Relaxed point defects in CaNb2O6 (Pnma)

Each is one defect in a periodic cell, named by the atoms that it adds and removes. Nearby atoms may have rearranged, and its site needn't be the most stable one. Unless it was free, the lattice is the bulk crystal's, which may come from another functional.

O in place of one Ca atom (Ca7Nb16O49, charge +4, atomic moments summing to 1.6 μB), loosely relaxed in r2SCAN:
72
Lattice="0 7.4868 -5.3546 0 7.4868 5.3546 11.1485 0 0" pbc="T T T"
Nb 4.056 7.52 -5.178
O 8.875 6.949 -4.681
O 5.896 7.15 -4.139
O 0.285 6.968 -3.801
O 9.833 9.278 -3.588
O 3.25 6.976 -3.334
Ca 6.079 9.35 -2.977
O 1.639 9.393 -2.92
Nb 9.599 7.446 -2.807
Nb 1.621 7.551 -2.58
Nb 1.788 3.656 -2.503
Ca 5.135 5.57 -2.506
Nb 1.599 11.322 -2.527
O 9.543 5.516 -2.201
O 7.867 3.229 -2.056
O 7.91 7.946 -2.09
O 7.942 10.776 -2.085
O 1.235 5.522 -1.759
O 10.849 7.801 -1.404
O 10.841 10.914 -1.414
O 5.279 7.825 -1.307
O 5.314 10.882 -1.312
O 5.293 3.402 -1.236
O 10.68 2.98 -1.099
O 6.936 5.601 -0.951
O 6.988 13.095 -0.96
O 2.345 3.356 -0.692
O 2.25 7.846 -0.646
O 2.286 10.77 -0.646
O 10.967 1.86 -0.479
O 3.968 5.614 -0.333
Nb 7.026 7.448 -0.316
Nb 7.074 11.242 -0.296
O 3.967 13.084 -0.328
Nb 7.199 3.794 -0.178
Ca 10.694 5.666 -0.106
Ca 10.745 13.022 -0.127
Nb 3.96 7.504 0.115
Nb 3.983 11.157 0.093
Nb 4.041 3.662 0.196
Ca 0.506 9.358 0.161
O 7.272 1.862 0.277
O 7.272 9.348 0.26
O 8.768 6.977 0.586
O 8.775 11.771 0.647
O 8.851 4.244 0.668
O 4.18 9.34 0.848
O 4.222 1.866 0.927
O 5.885 4.057 1.216
O 5.836 7.182 1.175
O 5.855 11.518 1.165
O 0.252 4.231 1.536
O 9.831 9.413 1.696
O 0.222 11.561 1.749
O 0.143 7.132 1.765
O 3.244 4.261 2.025
O 3.285 6.966 2
O 3.31 11.687 1.981
Nb 9.392 7.639 2.213
Nb 9.381 11.253 2.326
Nb 9.639 3.521 2.435
O 1.574 9.297 2.357
Ca 5.99 9.346 2.428
Ca 5.176 5.636 2.859
Nb 1.767 7.378 2.945
O 9.59 5.758 3.12
O 7.894 7.948 3.307
O 1.339 5.651 3.693
O 5.322 7.793 4.116
O 10.664 8.241 4.243
O 2.398 7.977 4.654
Nb 7.232 7.416 5.191

O in place of one Ca atom (Ca7Nb16O49, charge -2), loosely relaxed in r2SCAN:
72
Lattice="0 7.4868 -5.3546 0 7.4868 5.3546 11.1485 0 0" pbc="T T T"
Nb 4.026 7.565 -5.152
O 8.797 6.945 -4.676
O 5.908 7.157 -4.136
O 0.268 7.043 -3.85
O 9.747 9.392 -3.515
O 3.247 7 -3.327
Nb 9.596 7.618 -2.907
Ca 6.115 9.354 -2.887
O 1.644 9.372 -2.841
Ca 5.109 5.598 -2.476
Nb 1.574 7.455 -2.536
Nb 1.565 11.298 -2.544
Nb 1.582 3.808 -2.429
O 9.467 5.61 -2.36
O 7.929 3.213 -2.013
O 7.923 7.955 -2.005
O 7.912 10.775 -2.013
O 1.411 5.631 -1.704
O 10.907 3.567 -1.437
O 10.856 7.801 -1.421
O 10.861 10.928 -1.427
O 5.284 7.811 -1.289
O 5.318 3.4 -1.23
O 5.28 10.893 -1.232
O 6.93 5.597 -0.954
O 6.906 13.077 -0.921
O 2.44 3.255 -0.689
O 2.328 7.948 -0.628
O 2.324 10.782 -0.633
O 3.99 5.608 -0.301
O 3.99 13.101 -0.274
Nb 7.194 3.764 -0.182
Ca 10.694 5.658 -0.217
Nb 7.204 7.385 -0.187
Ca 10.691 13.022 -0.169
Nb 7.175 11.258 -0.148
Nb 4.011 7.549 0.125
Nb 4.013 3.674 0.193
Ca 0.489 9.361 0.218
Nb 3.966 11.182 0.179
O 7.24 1.861 0.298
O 7.194 9.344 0.284
O 8.826 4.261 0.655
O 8.806 7.022 0.707
O 8.818 11.707 0.668
O 4.232 9.347 0.929
O 4.276 1.876 0.993
O 5.864 7.148 1.199
O 5.915 4.07 1.251
O 5.882 11.54 1.264
O 0.312 11.53 1.443
O 0.272 4.212 1.494
O 0.275 7.187 1.517
O 9.811 9.369 1.68
O 3.249 4.238 2.021
O 3.294 6.974 1.996
O 3.237 11.706 2.024
O 1.619 9.349 2.396
Ca 6.041 9.339 2.444
Nb 9.568 3.765 2.506
Nb 9.573 7.644 2.571
Nb 9.601 11.218 2.554
Ca 5.128 5.61 2.897
Nb 1.697 7.439 2.857
O 9.478 5.657 3.036
O 7.739 7.878 3.214
O 1.379 5.64 3.64
O 10.979 7.594 4.093
O 5.288 7.819 4.111
O 9.973 8.645 4.269
O 2.461 7.96 4.634
Nb 7.203 7.406 5.117

O in place of one Ca atom (Ca7Nb16O49, charge -4), loosely relaxed in r2SCAN:
72
Lattice="0 7.4868 -5.3546 0 7.4868 5.3546 11.1485 0 0" pbc="T T T"
Nb 4.076 7.538 -5.069
O 8.848 7.002 -4.746
O 5.958 7.139 -4.053
O 0.269 7.051 -3.89
O 9.734 9.359 -3.596
O 3.28 6.999 -3.277
Nb 9.556 7.569 -2.895
Ca 6.088 9.363 -2.822
O 1.602 9.364 -2.714
Nb 1.55 7.357 -2.529
Nb 1.553 11.349 -2.529
Nb 1.41 3.473 -2.359
Ca 5.043 5.606 -2.386
O 9.333 5.668 -2.444
O 7.873 3.243 -2.021
O 7.91 7.993 -2.01
O 7.908 10.721 -2.004
O 1.352 5.576 -1.784
O 10.694 3.722 -1.454
O 10.827 7.771 -1.438
O 10.825 10.949 -1.431
O 5.321 3.393 -1.187
O 5.305 7.798 -1.186
O 5.301 10.919 -1.181
O 6.907 5.601 -0.933
O 6.909 13.117 -0.928
O 2.529 3.493 -0.657
O 2.309 7.873 -0.606
O 2.308 10.846 -0.602
Nb 7.192 3.811 -0.181
O 4.083 5.651 -0.182
Ca 10.681 5.668 -0.241
Nb 7.053 7.454 -0.185
Nb 7.056 11.289 -0.189
Ca 10.681 13.049 -0.238
O 4.081 13.066 -0.17
Ca 0.45 9.358 0.11
O 7.223 1.874 0.339
Nb 4.063 3.701 0.278
O 7.23 9.358 0.346
Nb 3.869 7.534 0.351
Nb 3.871 11.184 0.353
O 8.843 4.226 0.611
O 8.785 6.977 0.587
O 8.785 11.736 0.597
O 4.392 9.356 0.903
O 4.295 1.874 1.041
O 5.956 4.097 1.304
O 5.9 7.147 1.327
O 5.902 11.568 1.329
O 0.234 7.238 1.444
O 0.264 4.181 1.473
O 0.238 11.47 1.451
O 1.901 9.353 1.841
O 9.769 9.358 1.799
O 3.281 4.231 2.081
O 3.197 7.058 2.087
O 3.203 11.643 2.101
Nb 9.499 7.487 2.416
Nb 9.496 11.232 2.43
Nb 9.556 3.665 2.466
Ca 6.084 9.36 2.496
O 9.321 5.56 2.905
Ca 5.039 5.627 2.975
Nb 1.406 7.733 3.001
O 7.876 7.988 3.33
O 1.352 5.661 3.576
O 10.685 7.499 3.896
O 0.92 9.349 3.964
O 5.334 7.831 4.165
O 2.567 7.751 4.667
Nb 7.201 7.449 5.172

O in place of one Ca atom (Ca7Nb16O49, charge +1, atomic moments summing to 0.9 μB), loosely relaxed in r2SCAN:
72
Lattice="0 7.4868 -5.3546 0 7.4868 5.3546 11.1485 0 0" pbc="T T T"
Nb 4.018 7.532 -5.175
O 8.837 6.957 -4.687
O 5.896 7.154 -4.124
O 0.266 7.043 -3.858
O 9.781 9.314 -3.484
O 3.234 6.977 -3.331
Ca 6.093 9.354 -2.951
Nb 9.597 7.456 -2.827
O 1.632 9.355 -2.825
Nb 1.71 3.801 -2.467
Ca 5.132 5.59 -2.49
Nb 1.569 7.444 -2.544
Nb 1.573 11.284 -2.528
O 9.575 5.497 -2.274
O 7.9 7.918 -2.064
O 7.902 10.769 -2.061
O 7.894 3.248 -2.038
O 1.328 5.55 -1.714
O 10.844 7.762 -1.39
O 10.848 10.923 -1.392
O 10.786 3.024 -1.274
O 5.288 7.825 -1.286
O 5.286 10.883 -1.291
O 5.301 3.406 -1.24
O 6.921 13.111 -0.956
O 6.923 5.611 -0.948
O 2.397 3.259 -0.696
O 10.935 1.859 -0.567
O 2.287 7.909 -0.619
O 2.291 10.79 -0.616
O 3.98 5.612 -0.313
Nb 7.063 7.478 -0.261
Nb 7.063 11.3 -0.295
O 3.981 13.087 -0.311
Nb 7.197 3.831 -0.179
Ca 10.729 5.624 -0.163
Ca 10.722 13.055 -0.175
Nb 3.961 7.512 0.127
Nb 3.969 11.156 0.139
Nb 4.018 3.645 0.187
Ca 0.487 9.342 0.234
O 7.257 1.873 0.294
O 7.242 9.357 0.268
O 8.769 6.949 0.619
O 8.772 11.744 0.615
O 8.842 4.249 0.677
O 4.215 9.349 0.888
O 4.243 1.861 0.964
O 5.895 4.067 1.233
O 5.854 7.174 1.208
O 5.86 11.53 1.201
O 0.268 4.152 1.498
O 0.228 7.199 1.596
O 0.225 11.5 1.598
O 9.77 9.342 1.718
O 3.232 4.241 2.018
O 3.277 6.983 1.999
O 3.281 11.726 1.999
Nb 9.426 7.445 2.321
Nb 9.429 11.16 2.288
O 1.641 9.354 2.386
Ca 6.029 9.356 2.441
Nb 9.617 3.599 2.481
Ca 5.121 5.629 2.863
Nb 1.709 7.437 2.886
O 9.572 5.701 3.081
O 7.894 7.977 3.313
O 1.327 5.667 3.639
O 5.301 7.816 4.114
O 10.792 8.185 4.077
O 2.397 7.953 4.663
Nb 7.203 7.457 5.187

O in place of one Ca atom (Ca7Nb16O49, charge -1, atomic moments summing to 0.9 μB), loosely relaxed in r2SCAN:
72
Lattice="0 7.4868 -5.3546 0 7.4868 5.3546 11.1485 0 0" pbc="T T T"
Nb 3.998 7.563 -5.157
O 8.822 6.984 -4.705
O 5.896 7.146 -4.105
O 0.266 7.054 -3.862
O 9.772 9.407 -3.523
O 3.242 6.986 -3.333
Nb 9.607 7.642 -2.909
Ca 6.107 9.367 -2.894
O 1.644 9.363 -2.844
Ca 5.103 5.577 -2.475
Nb 1.571 7.438 -2.536
Nb 1.566 11.278 -2.544
Nb 1.584 3.781 -2.438
O 9.478 5.619 -2.352
O 7.928 3.215 -2.016
O 7.925 7.962 -2.017
O 7.92 10.783 -2.015
O 1.387 5.611 -1.716
O 10.882 3.49 -1.441
O 10.859 7.803 -1.421
O 10.866 10.928 -1.424
O 5.305 7.809 -1.29
O 5.316 3.396 -1.228
O 5.29 10.886 -1.233
O 6.935 5.595 -0.954
O 6.914 13.076 -0.915
O 2.422 3.25 -0.675
O 2.331 7.94 -0.63
O 2.329 10.785 -0.636
O 3.993 5.609 -0.306
O 3.991 13.097 -0.277
Nb 7.184 3.758 -0.176
Ca 10.709 5.636 -0.216
Nb 7.172 7.388 -0.218
Nb 7.173 11.247 -0.156
Ca 10.701 13.021 -0.165
Nb 4.016 7.548 0.113
Nb 4.005 3.672 0.193
Ca 0.505 9.366 0.213
Nb 3.976 11.179 0.176
O 7.244 1.853 0.3
O 7.218 9.333 0.291
O 8.821 4.267 0.663
O 8.817 7 0.698
O 8.821 11.71 0.661
O 4.232 9.337 0.924
O 4.264 1.866 0.983
O 5.878 7.148 1.201
O 5.914 4.064 1.253
O 5.883 11.53 1.26
O 0.277 4.202 1.492
O 0.276 7.178 1.528
O 0.305 11.531 1.451
O 9.819 9.365 1.701
O 3.247 4.239 2.023
O 3.309 6.962 1.99
O 3.236 11.688 2.025
O 1.621 9.332 2.394
Ca 6.038 9.342 2.45
Nb 9.579 3.776 2.508
Nb 9.511 7.632 2.456
Nb 9.579 11.254 2.542
Nb 1.72 7.407 2.833
Ca 5.141 5.595 2.898
O 9.53 5.681 3.048
O 7.8 7.886 3.263
O 1.348 5.656 3.642
O 10.881 7.747 4.112
O 5.291 7.81 4.123
O 10.034 8.782 4.356
O 2.42 7.952 4.635
Nb 7.161 7.386 5.169

O in place of one Ca atom (Ca7Nb16O49, charge -3, atomic moments summing to 0.9 μB), loosely relaxed in r2SCAN:
72
Lattice="0 7.4868 -5.3546 0 7.4868 5.3546 11.1485 0 0" pbc="T T T"
Nb 4.102 7.533 -5.073
O 8.854 6.995 -4.732
O 5.96 7.141 -4.065
O 0.278 7.054 -3.888
O 9.748 9.359 -3.565
O 3.277 6.997 -3.283
Nb 9.557 7.563 -2.884
Ca 6.092 9.361 -2.833
O 1.612 9.36 -2.741
Nb 1.557 7.375 -2.537
Nb 1.558 11.327 -2.537
Ca 5.043 5.6 -2.391
O 9.393 5.64 -2.408
Nb 1.399 3.553 -2.336
O 7.887 3.247 -2.032
O 7.905 7.977 -2.016
O 7.904 10.74 -2.013
O 1.346 5.565 -1.777
O 10.72 3.6 -1.465
O 10.835 7.767 -1.437
O 10.835 10.951 -1.434
O 5.339 3.395 -1.193
O 5.292 7.802 -1.188
O 5.29 10.915 -1.185
O 1.007 1.864 -1.131
O 6.908 5.601 -0.932
O 6.907 13.12 -0.93
O 2.573 3.446 -0.702
O 2.295 7.882 -0.606
O 2.296 10.834 -0.605
Ca 10.679 5.635 -0.253
Ca 10.676 13.08 -0.252
Nb 7.212 3.804 -0.194
O 4.061 5.64 -0.197
Nb 7.034 7.451 -0.194
Nb 7.037 11.287 -0.197
O 4.059 13.079 -0.192
Ca 0.445 9.357 0.117
O 7.238 1.874 0.333
Nb 4.096 3.7 0.28
Nb 3.859 7.527 0.34
O 7.218 9.36 0.333
Nb 3.862 11.189 0.339
O 8.852 4.236 0.624
O 8.774 6.97 0.587
O 8.774 11.747 0.594
O 4.326 9.358 0.924
O 4.285 1.873 1.034
O 5.958 4.092 1.291
O 5.881 7.151 1.318
O 5.882 11.567 1.318
O 0.229 7.204 1.444
O 0.233 11.508 1.446
O 0.276 4.178 1.472
O 9.763 9.358 1.756
O 1.766 9.355 1.962
O 3.277 4.232 2.075
O 3.168 7.05 2.07
O 3.171 11.658 2.077
Nb 9.493 7.487 2.375
Nb 9.496 11.229 2.383
Nb 9.557 3.667 2.473
Ca 6.075 9.361 2.487
O 9.389 5.589 2.945
Ca 5.039 5.634 2.966
Nb 1.393 7.659 3.025
O 7.887 7.984 3.32
O 1.345 5.669 3.582
O 10.712 7.625 3.888
O 5.345 7.835 4.16
O 2.59 7.797 4.638
Nb 7.216 7.447 5.163

O in place of one Nb atom (Ca8Nb15O49, charge -1), loosely relaxed in r2SCAN:
72
Lattice="0 7.4868 -5.3546 0 7.4868 5.3546 11.1485 0 0" pbc="T T T"
Nb 3.982 7.509 -5.155
O 8.829 7.013 -4.719
O 5.892 7.167 -4.099
O 0.264 7.094 -3.927
O 9.888 9.388 -3.625
O 3.296 6.954 -3.343
O 1.692 9.238 -3.136
Nb 9.622 7.521 -2.886
Ca 6.034 9.37 -2.885
Nb 9.568 11.106 -2.716
Nb 1.597 3.867 -2.501
Ca 5.116 5.603 -2.484
Nb 1.622 7.553 -2.546
O 9.508 5.619 -2.354
O 7.843 10.761 -2.057
O 7.915 3.243 -1.961
O 7.949 7.975 -2.045
O 1.353 5.571 -1.716
O 10.895 7.817 -1.451
O 10.832 3.424 -1.383
O 5.262 3.361 -1.328
O 5.303 7.784 -1.271
O 5.247 10.918 -1.271
O 10.592 10.851 -1.244
O 6.925 5.591 -0.941
O 6.932 13.116 -0.942
O 2.349 3.208 -0.694
O 2.371 7.943 -0.66
O 2.304 10.708 -0.503
O 3.993 5.572 -0.277
Ca 10.701 5.665 -0.255
O 3.966 13.116 -0.319
Nb 7.204 7.427 -0.21
Nb 7.114 11.301 -0.153
Ca 10.669 13.045 -0.218
Nb 7.244 3.819 -0.133
Nb 4.043 3.627 0.047
Nb 3.89 11.151 0.146
Ca 0.536 1.835 0.189
Nb 4.028 7.545 0.156
Ca 0.504 9.387 0.199
O 7.208 1.886 0.325
O 7.208 9.349 0.262
O 8.842 7.007 0.628
O 8.879 4.233 0.652
O 8.747 11.737 0.718
O 4.263 9.313 0.944
O 4.219 1.899 0.96
O 5.804 4.072 1.215
O 5.913 7.143 1.225
O 5.898 11.539 1.272
O 0.312 7.144 1.415
O 0.554 4.186 1.509
O 0.245 11.55 1.465
O 9.795 9.355 1.739
O 2.767 4.387 1.92
O 3.276 6.926 2.003
O 3.266 11.714 2.027
O 1.582 4.175 2.448
Ca 6.089 9.326 2.428
O 1.592 9.359 2.415
Nb 9.583 7.53 2.514
Nb 9.576 11.152 2.522
Nb 1.627 7.429 2.808
Ca 5.136 5.63 2.918
O 9.568 5.602 2.929
O 7.924 7.968 3.332
O 1.314 5.723 3.688
O 10.848 7.821 3.916
O 5.305 7.824 4.13
O 2.358 7.954 4.683
Nb 7.161 7.442 5.186

O in place of one Nb atom (Ca8Nb15O49, charge -3), loosely relaxed in r2SCAN:
72
Lattice="0 7.4868 -5.3546 0 7.4868 5.3546 11.1485 0 0" pbc="T T T"
Nb 3.977 7.616 -5.185
O 8.82 6.966 -4.7
O 5.89 7.184 -4.097
O 0.274 7.127 -3.939
O 9.731 9.299 -3.628
O 3.241 7.056 -3.344
O 1.452 9.363 -3.163
Ca 6.038 9.416 -2.895
Nb 9.547 7.514 -2.85
Nb 9.553 11.091 -2.763
Nb 1.635 3.685 -2.491
Nb 1.558 7.386 -2.509
Ca 5.116 5.615 -2.438
O 9.506 5.601 -2.341
O 7.952 3.221 -2.031
O 7.906 7.987 -2.024
O 7.811 10.737 -2.033
O 1.339 5.666 -1.764
O 10.87 3.43 -1.432
O 10.85 7.8 -1.439
O 5.37 3.482 -1.195
O 5.324 7.872 -1.233
O 10.515 10.806 -1.243
O 5.277 10.916 -1.198
O 6.97 5.657 -0.955
O 6.945 13.121 -0.927
O 2.357 8.043 -0.716
O 2.297 3.342 -0.618
O 3.967 5.699 -0.392
O 2.294 10.729 -0.4
O 3.967 13.161 -0.268
Nb 7.174 3.848 -0.193
Ca 10.682 5.567 -0.217
Nb 7.16 7.472 -0.166
Nb 7.116 11.314 -0.173
Ca 10.698 13.007 -0.246
Ca 0.414 1.822 0.123
Nb 3.979 7.61 0.174
Ca 0.508 9.388 0.18
Nb 3.892 11.222 0.179
O 7.244 1.869 0.299
Nb 3.943 3.819 0.329
O 7.242 9.373 0.343
O 8.872 4.209 0.622
O 8.835 7.003 0.625
O 8.782 11.74 0.696
O 4.263 1.9 0.92
O 4.289 9.375 0.964
O 5.887 7.16 1.238
O 5.995 4.103 1.275
O 5.91 11.583 1.285
O 0.297 7.105 1.41
O 0.243 3.804 1.461
O 0.289 11.577 1.477
O 9.833 9.343 1.73
O 3.553 4.39 1.973
O 3.27 7.021 1.976
O 3.284 11.745 2.093
O 1.385 3.329 2.26
O 1.611 9.353 2.398
Nb 9.568 7.506 2.475
Ca 6.05 9.429 2.503
Nb 9.58 11.153 2.469
Ca 5.134 5.65 2.926
O 9.531 5.585 2.936
Nb 1.587 7.205 2.882
O 7.93 7.957 3.319
O 1.334 5.655 3.716
O 10.84 7.797 3.891
O 5.311 7.835 4.114
O 2.359 8.028 4.66
Nb 7.171 7.467 5.203

O in place of one Nb atom (Ca8Nb15O49, charge -5), loosely relaxed in r2SCAN:
72
Lattice="0 7.4868 -5.3546 0 7.4868 5.3546 11.1485 0 0" pbc="T T T"
Nb 3.968 7.592 -5.145
O 8.805 6.967 -4.704
O 5.892 7.163 -4.087
O 0.233 7.046 -3.902
O 9.77 9.298 -3.614
O 3.281 6.935 -3.34
O 1.626 9.179 -3.056
Nb 9.598 7.521 -2.87
Ca 6.093 9.409 -2.891
Nb 1.654 3.737 -2.489
Ca 5.075 5.547 -2.465
Nb 1.602 7.462 -2.524
O 9.46 5.585 -2.343
O 7.89 3.23 -2.04
O 7.92 7.965 -2.023
O 7.854 10.76 -2.039
O 1.302 5.524 -1.741
O 10.809 3.363 -1.425
O 10.852 7.777 -1.421
O 10.603 10.83 -1.263
O 5.295 10.882 -1.251
O 5.238 3.432 -1.215
O 5.281 7.852 -1.244
O 6.893 5.645 -0.994
O 6.919 13.132 -0.925
O 2.397 3.175 -0.779
O 2.333 7.91 -0.64
O 2.325 10.677 -0.425
O 4.013 5.637 -0.298
Nb 7.188 11.274 -0.276
O 3.97 13.144 -0.324
Nb 7.094 3.825 -0.234
Ca 10.643 5.588 -0.248
Nb 7.183 7.446 -0.19
Ca 10.666 12.999 -0.208
Nb 3.932 11.216 0.119
Nb 3.999 7.59 0.198
Ca 0.503 9.402 0.189
O 7.203 1.868 0.308
Ca 0.554 1.989 0.299
O 7.22 9.342 0.31
Nb 3.913 3.784 0.383
O 8.801 6.99 0.648
O 8.636 4.276 0.675
O 8.767 11.729 0.684
O 4.249 1.872 0.974
O 4.274 9.344 0.955
O 5.891 7.156 1.237
O 5.886 11.54 1.217
O 11.129 4.037 1.288
O 5.863 4.088 1.253
O 2.345 4.289 1.505
O 0.243 7.107 1.458
O 0.228 11.524 1.46
O 9.765 9.335 1.706
O 3.285 6.986 2.03
O 3.278 11.719 2.018
O 3.579 4.229 2.3
O 1.558 9.325 2.366
Nb 9.775 3.701 2.489
Nb 9.589 7.535 2.545
Ca 6.037 9.439 2.466
Nb 9.587 11.145 2.492
Ca 5.177 5.718 2.93
Nb 1.584 7.267 2.882
O 9.489 5.639 3.031
O 7.891 7.978 3.332
O 1.29 5.756 3.801
O 10.811 7.902 3.944
O 5.293 7.84 4.132
O 2.371 8.022 4.697
Nb 7.163 7.459 5.198

O in place of one Nb atom (Ca8Nb15O49, charge -7), loosely relaxed in r2SCAN:
72
Lattice="0 7.4868 -5.3546 0 7.4868 5.3546 11.1485 0 0" pbc="T T T"
Nb 4.039 7.563 -5.198
O 8.865 7.05 -4.688
O 5.938 7.159 -4.122
O 0.279 7.132 -3.919
O 9.814 9.357 -3.606
O 3.314 6.942 -3.391
O 1.742 9.245 -3.147
Ca 6.123 9.355 -2.979
Nb 9.608 7.6 -2.832
Nb 1.654 7.539 -2.573
Nb 1.663 3.82 -2.52
Ca 5.17 5.483 -2.534
O 7.711 11.103 -2.449
O 9.54 5.675 -2.301
O 7.952 3.227 -2.06
O 7.895 7.955 -2.067
O 1.361 5.598 -1.769
O 10.866 3.452 -1.468
O 10.943 7.855 -1.454
O 0.004 11.224 -1.428
O 5.327 3.421 -1.265
O 5.308 7.814 -1.284
O 5.4 10.799 -1.31
O 6.943 5.612 -1.06
O 9.147 10.089 -0.915
O 7.003 13.058 -0.888
O 2.316 3.299 -0.654
O 2.372 7.967 -0.685
Nb 7.521 11.014 -0.478
O 3.966 5.632 -0.418
O 2.505 10.648 -0.357
O 4.059 13.104 -0.331
Nb 7.18 3.731 -0.201
Ca 10.699 5.577 -0.229
Nb 7.181 7.33 -0.208
Ca 10.753 13.145 -0.222
Nb 4.018 7.553 0.14
Ca 0.451 9.593 0.07
Nb 4.156 11.165 0.142
O 7.253 1.841 0.281
Ca 0.514 2.054 0.274
Nb 3.93 3.775 0.316
O 7.094 9.245 0.306
O 8.757 4.329 0.526
O 8.85 7.033 0.628
O 8.802 11.91 0.777
O 4.338 1.85 0.898
O 4.343 9.264 0.977
O 5.878 4.114 1.157
O 5.907 7.015 1.2
O 5.983 11.459 1.186
O 0.035 4.048 1.306
O 0.287 7.143 1.442
O 0.308 11.612 1.429
O 9.83 9.405 1.738
O 3.445 4.292 1.969
O 3.3 6.967 1.97
O 3.34 11.697 2.056
O 1.606 9.391 2.389
Ca 6.097 9.446 2.45
Nb 9.648 7.581 2.505
Nb 9.571 11.243 2.457
Nb 9.852 3.718 2.621
Nb 1.651 7.36 2.847
Ca 5.187 5.509 2.892
O 9.538 5.698 3.041
O 7.941 7.984 3.308
O 1.425 5.894 3.842
O 10.848 7.951 3.935
O 5.363 7.769 4.072
O 2.473 8.105 4.651
Nb 7.212 7.32 5.125

O in place of one Nb atom (Ca8Nb15O49, charge -2, atomic moments summing to 0.9 μB), loosely relaxed in r2SCAN:
72
Lattice="0 7.4868 -5.3546 0 7.4868 5.3546 11.1485 0 0" pbc="T T T"
Nb 3.976 7.621 -5.201
O 8.847 6.998 -4.702
O 5.89 7.179 -4.095
O 0.333 7.175 -3.927
O 9.82 9.345 -3.624
O 3.211 7.093 -3.344
O 1.635 9.525 -3.259
Nb 9.56 7.54 -2.877
Ca 6.005 9.411 -2.895
O 1.293 10.791 -2.916
Nb 9.487 11.108 -2.743
Nb 1.622 3.618 -2.507
Ca 5.114 5.621 -2.439
Nb 1.561 7.264 -2.419
O 9.551 5.632 -2.347
O 7.954 3.238 -2.02
O 7.936 8.008 -2.035
O 7.79 10.749 -2.035
O 1.337 5.597 -1.698
O 10.908 7.84 -1.465
O 10.866 3.422 -1.423
O 5.38 3.477 -1.199
O 5.331 7.861 -1.236
O 10.495 10.813 -1.241
O 5.269 10.923 -1.198
O 6.98 5.66 -0.957
O 6.943 13.124 -0.925
O 2.368 8.06 -0.729
O 2.287 3.292 -0.629
O 3.948 5.698 -0.398
O 2.29 10.739 -0.448
O 3.957 13.161 -0.263
Nb 7.145 3.85 -0.18
Ca 10.627 5.576 -0.206
Nb 7.157 7.477 -0.176
Ca 10.694 13.018 -0.235
Nb 7.089 11.328 -0.139
Ca 0.416 1.792 0.086
Nb 3.997 7.613 0.188
Ca 0.491 9.379 0.186
Nb 3.878 11.225 0.174
O 7.242 1.872 0.315
Nb 3.923 3.814 0.293
O 7.239 9.379 0.333
O 8.867 4.196 0.636
O 8.838 7.014 0.616
O 8.768 11.759 0.715
O 4.266 1.895 0.897
O 4.271 9.378 0.961
O 5.887 7.164 1.235
O 5.958 4.122 1.281
O 5.904 11.587 1.305
O 0.295 7.09 1.39
O 0.398 3.831 1.508
O 0.294 11.575 1.479
O 9.83 9.353 1.737
O 3.449 4.323 1.947
O 3.283 6.995 1.973
O 3.254 11.74 2.085
O 1.612 9.318 2.361
Nb 9.566 7.522 2.466
Ca 6.051 9.419 2.501
Nb 9.572 11.168 2.478
Ca 5.104 5.627 2.924
O 9.544 5.586 2.917
Nb 1.58 7.168 2.864
O 7.932 7.962 3.322
O 1.34 5.614 3.694
O 10.851 7.766 3.879
O 5.32 7.828 4.109
O 2.358 8.01 4.632
Nb 7.161 7.471 5.206

O in place of one Nb atom (Ca8Nb15O49, charge -4, atomic moments summing to 0.9 μB), loosely relaxed in r2SCAN:
72
Lattice="0 7.4868 -5.3546 0 7.4868 5.3546 11.1485 0 0" pbc="T T T"
Nb 3.977 7.57 -5.144
O 8.804 6.975 -4.698
O 5.893 7.167 -4.084
O 0.242 7.073 -3.908
O 9.766 9.296 -3.611
O 3.279 6.943 -3.34
O 1.666 9.211 -3.083
Nb 9.59 7.515 -2.857
Ca 6.098 9.385 -2.883
Nb 1.606 3.771 -2.53
Ca 5.083 5.568 -2.482
Nb 1.598 7.499 -2.53
O 9.47 5.586 -2.344
O 7.872 3.241 -2.011
O 7.915 7.955 -2.017
O 7.87 10.768 -2.038
O 1.332 5.525 -1.725
O 10.801 3.374 -1.432
O 10.87 7.786 -1.427
O 5.272 10.898 -1.286
O 5.198 3.408 -1.224
O 5.278 7.824 -1.241
O 10.63 10.822 -1.241
O 6.88 5.62 -0.973
O 6.916 13.133 -0.932
O 2.364 3.164 -0.737
O 2.339 7.92 -0.638
O 2.335 10.689 -0.455
O 4.003 5.616 -0.271
Nb 7.184 11.266 -0.279
O 3.968 13.144 -0.328
Nb 7.131 3.827 -0.162
Ca 10.667 5.58 -0.24
Nb 7.176 7.428 -0.183
Ca 10.658 13.02 -0.204
Nb 3.938 11.206 0.128
Nb 3.924 3.708 0.218
Nb 3.999 7.586 0.206
Ca 0.51 9.375 0.213
Ca 0.497 1.925 0.262
O 7.192 1.874 0.309
O 7.208 9.335 0.298
O 8.809 6.986 0.642
O 8.696 4.279 0.664
O 8.761 11.728 0.69
O 4.274 9.342 0.949
O 4.245 1.885 0.983
O 5.892 11.537 1.215
O 0.053 4.005 1.327
O 5.842 4.089 1.258
O 5.896 7.149 1.253
O 2.345 4.606 1.53
O 0.258 7.113 1.456
O 0.233 11.537 1.452
O 9.766 9.34 1.712
O 3.3 6.99 2.044
O 3.267 11.712 2.021
O 3.412 4.178 2.237
O 1.566 9.342 2.392
Nb 9.817 3.681 2.515
Nb 9.589 7.522 2.533
Ca 6.056 9.409 2.453
Nb 9.544 11.137 2.502
Ca 5.166 5.685 2.931
Nb 1.588 7.278 2.898
O 9.508 5.63 3.021
O 7.901 7.978 3.333
O 1.311 5.75 3.796
O 10.812 7.877 3.944
O 5.296 7.843 4.133
O 2.371 8.021 4.715
Nb 7.159 7.445 5.191
